Relaxed structures: Im-3m Na(100) on Fm-3m TaC(100)

5 cells of Na(100) on 9 of TaC(100), with [012] along [011]; the film is strained by +1.0% and +1.0% in the plane and −0.9% along its normal. The learned potential PET-MAD placed the film on the substrate, for up to three pairs of terminations. DFT then relaxed up to 6 Å on each side of the interface, with the rest of the substrate held and the rest of the film rigid, and the same atoms of each slab alone.

The strained slab of Im-3m Na(100) alone (Na30), relaxed in r2SCAN+rVV10:
30
Lattice="9.4512 0 0 0 9.4512 0 0 0 24" pbc="T T F"
Na 0.092 0.233 6.829
Na 3.872 2.123 6.829
Na 7.652 4.013 6.829
Na 1.982 5.904 6.829
Na 5.762 7.794 6.829
Na 6.706 1.182 8.951
Na 1.035 3.072 8.951
Na 4.816 4.962 8.951
Na 8.596 6.852 8.951
Na 2.925 8.742 8.951
Na 0.091 0.234 10.984
Na 3.872 2.125 10.984
Na 7.652 4.015 10.984
Na 1.981 5.905 10.984
Na 5.762 7.795 10.984
Na 6.708 1.18 13.039
Na 1.038 3.07 13.039
Na 4.818 4.96 13.039
Na 8.598 6.851 13.039
Na 2.928 8.741 13.039
Na 0.081 0.22 15.101
Na 3.861 2.11 15.101
Na 7.641 4.001 15.101
Na 1.971 5.891 15.101
Na 5.751 7.781 15.101
Na 6.697 1.169 17.171
Na 1.026 3.059 17.171
Na 4.806 4.95 17.171
Na 8.587 6.84 17.171
Na 2.916 8.73 17.171
